Relaxed structures: R-3m Y2C(0001) on I4/mcm Ta2Si(101)

11 cells of Y2C(0001) on 5 of Ta2Si(101), with [10-10] along [010]; the film is strained by +0.1% and −1.6% in the plane and +0.8% along its normal. The learned potential PET-MAD placed the film on the substrate, for up to three pairs of terminations. DFT then relaxed up to 6 Å on each side of the interface, with the rest of the substrate held and the rest of the film rigid, and the same atoms of each slab alone.

The interface (22 C, 30 Si, 60 Ta and 44 Y atoms), relaxed in r2SCAN+rVV10:
156
Lattice="-3.7641 4.8667 0 -17.6124 -9.7333 0 0 0 34.56" pbc="T T F"
Si -17.091 -9.296 6.601
Si -15.827 -4.429 6.601
Si -10.799 -4.429 6.601
Si -9.535 0.438 6.601
Si -4.507 0.438 6.601
Ta -18.401 -5.163 6.682
Ta -13.373 -5.163 6.682
Ta -12.109 -0.296 6.682
Ta -7.081 -0.296 6.682
Ta -2.052 -0.296 6.682
Ta -15.719 -7.062 7.241
Ta -14.455 -2.195 7.241
Ta -9.427 -2.195 7.241
Ta -4.399 -2.196 7.241
Ta -3.135 2.671 7.241
Ta -18.302 -7.634 8.384
Ta -17.038 -2.767 8.384
Ta -12.009 -2.767 8.384
Ta -6.981 -2.767 8.384
Ta -5.717 2.1 8.384
Si -16.946 -5.366 8.762
Si -11.918 -5.366 8.762
Si -10.654 -0.499 8.762
Si -5.626 -0.499 8.762
Si -4.362 4.367 8.762
Ta -19.489 -4.687 9.072
Ta -14.461 -4.687 9.072
Ta -9.433 -4.687 9.072
Ta -8.169 0.18 9.072
Ta -3.141 0.18 9.072
Ta -15.721 -7.056 10.318
Ta -14.457 -2.189 10.318
Ta -9.429 -2.189 10.318
Ta -4.401 -2.189 10.318
Ta -3.137 2.678 10.318
Si -18.228 -6.34 10.672
Si -13.2 -6.34 10.672
Si -11.936 -1.473 10.672
Si -6.908 -1.473 10.672
Si -5.644 3.393 10.672
Ta -18.173 -8.95 11.041
Ta -16.909 -4.083 11.041
Ta -11.881 -4.083 11.041
Ta -10.617 0.783 11.041
Ta -5.589 0.783 11.041
Ta -19.482 -4.701 12.293
Ta -14.457 -4.703 12.3
Ta -9.429 -4.7 12.303
Ta -8.162 0.168 12.294
Ta -3.139 0.162 12.303
Si -19.479 -7.307 12.63
Si -14.441 -7.308 12.64
Si -13.186 -2.444 12.639
Si -8.156 -2.436 12.631
Si -6.887 2.422 12.643
Ta -16.955 -6.607 12.956
Ta -10.669 -1.75 12.959
Ta -15.696 -1.742 12.96
Ta -5.635 -1.733 12.955
Ta -4.38 3.114 12.96
Ta -0.633 0.769 14.249
Ta -16.982 -4.098 14.286
Ta -11.953 -4.097 14.28
Ta -10.697 0.776 14.252
Ta -5.661 0.768 14.3
Si -15.761 -8.28 14.557
Si -14.497 -3.397 14.57
Si -9.462 -3.399 14.582
Si -8.215 1.462 14.552
Si -3.166 1.473 14.584
Ta -19.388 -6.035 14.913
Ta -14.417 -6.012 14.926
Ta -8.087 -1.16 14.912
Ta -13.126 -1.148 14.926
Ta -3.109 -1.138 14.932
Ta -10.75 -1.776 16.148
Ta -4.472 3.123 16.108
Ta -17.008 -6.694 16.194
Ta -11.996 -6.624 16.153
Ta -5.679 -1.798 16.198
Si -20.586 -4.471 16.619
Ta -13.089 -3.605 16.647
Ta -18.089 -3.522 16.648
Si -9.301 0.403 16.616
Ta -1.72 1.147 16.643
Si -15.649 -4.44 16.714
Si -10.562 -4.42 16.695
Ta -7.992 -3.64 16.653
Ta -6.818 1.366 16.652
Si -4.326 0.462 16.761
Y -2.888 -1.12 19.045
Y -14.759 -6.351 19.113
Y -9.073 -1.946 19.132
Y -12.453 -0.744 19.086
Y -18.114 -5.152 19.208
Y -15.274 -2.86 19.231
Y -9.488 1.571 19.249
Y -3.378 2.433 19.158
Y -17.598 -8.587 19.285
Y -11.899 -4.196 19.328
Y -6.172 0.152 19.28
C -16.844 -6.688 20.622
C -10.674 -5.83 20.618
C -20.145 -5.4 20.579
C -13.996 -4.506 20.624
C -7.815 -3.614 20.566
C -17.304 -3.174 20.597
C -11.113 -2.28 20.592
C -4.959 -1.396 20.641
C -8.261 -0.094 20.592
C -2.094 0.811 20.592
C -5.393 2.129 20.588
Y -15.562 -8.326 21.897
Y -18.917 -7.021 21.912
Y -12.747 -6.133 21.928
Y -16.049 -4.792 21.904
Y -9.827 -3.903 21.887
Y -13.175 -2.582 21.923
Y -7.025 -1.723 21.917
Y -10.344 -0.378 21.866
Y -4.119 0.51 21.886
Y -7.429 1.836 21.894
Y -4.62 4.034 21.872
Y -16.825 -6.728 25.309
Y -10.653 -5.843 25.309
Y -20.137 -5.401 25.309
Y -13.965 -4.516 25.309
Y -7.793 -3.631 25.309
Y -17.277 -3.189 25.309
Y -11.105 -2.304 25.309
Y -4.933 -1.419 25.309
Y -8.245 -0.092 25.309
Y -2.073 0.793 25.309
Y -5.385 2.12 25.309
C -15.572 -8.352 26.696
C -18.884 -7.024 26.696
C -12.712 -6.139 26.696
C -16.024 -4.812 26.696
C -9.852 -3.927 26.696
C -13.164 -2.6 26.696
C -6.992 -1.715 26.696
C -10.304 -0.388 26.696
C -4.132 0.497 26.696
C -7.444 1.824 26.696
C -4.584 4.036 26.696
Y -17.625 -8.646 28.002
Y -14.765 -6.434 28.002
Y -18.077 -5.107 28.002
Y -11.905 -4.222 28.002
Y -15.217 -2.895 28.002
Y -9.045 -2.01 28.002
Y -2.873 -1.125 28.002
Y -12.357 -0.683 28.002
Y -6.185 0.202 28.002
Y -9.497 1.529 28.002
Y -3.325 2.414 28.002

The strained slab of R-3m Y2C(0001) alone (22 C and 44 Y atoms), relaxed in r2SCAN+rVV10:
66
Lattice="-3.7641 4.8667 0 -17.6124 -9.7333 0 0 0 22.4" pbc="T T F"
Y -17.621 -8.671 6.887
Y -14.761 -6.459 6.887
Y -18.073 -5.132 6.886
Y -11.901 -4.247 6.887
Y -15.213 -2.92 6.887
Y -9.041 -2.035 6.887
Y -2.869 -1.15 6.887
Y -12.353 -0.708 6.887
Y -6.181 0.177 6.887
Y -9.493 1.505 6.887
Y -3.321 2.389 6.887
C -16.816 -6.758 8.116
C -10.643 -5.873 8.116
C -20.128 -5.43 8.116
C -13.956 -4.546 8.116
C -7.783 -3.661 8.116
C -17.268 -3.218 8.116
C -11.095 -2.333 8.117
C -4.923 -1.449 8.117
C -8.235 -0.121 8.117
C -2.063 0.764 8.116
C -5.375 2.091 8.116
Y -15.563 -8.377 9.568
Y -18.875 -7.05 9.568
Y -12.703 -6.165 9.568
Y -16.015 -4.838 9.568
Y -9.843 -3.953 9.569
Y -13.155 -2.626 9.569
Y -6.983 -1.741 9.569
Y -10.295 -0.414 9.569
Y -4.123 0.471 9.569
Y -7.435 1.798 9.569
Y -4.575 4.011 9.568
Y -16.837 -6.734 12.891
Y -10.665 -5.849 12.891
Y -20.149 -5.407 12.891
Y -13.977 -4.522 12.891
Y -7.805 -3.637 12.891
Y -17.289 -3.195 12.891
Y -11.117 -2.31 12.891
Y -4.945 -1.425 12.891
Y -8.257 -0.098 12.891
Y -2.085 0.787 12.891
Y -5.397 2.114 12.891
C -15.584 -8.358 14.278
C -18.896 -7.031 14.278
C -12.724 -6.146 14.278
C -16.036 -4.818 14.278
C -9.864 -3.934 14.278
C -13.176 -2.606 14.278
C -7.004 -1.722 14.278
C -10.316 -0.394 14.278
C -4.144 0.491 14.278
C -7.456 1.818 14.278
C -4.596 4.03 14.278
Y -17.637 -8.653 15.584
Y -14.777 -6.441 15.584
Y -18.089 -5.113 15.584
Y -11.917 -4.229 15.584
Y -15.229 -2.901 15.584
Y -9.057 -2.016 15.584
Y -2.885 -1.131 15.584
Y -12.369 -0.689 15.584
Y -6.197 0.196 15.584
Y -9.509 1.523 15.584
Y -3.337 2.408 15.584
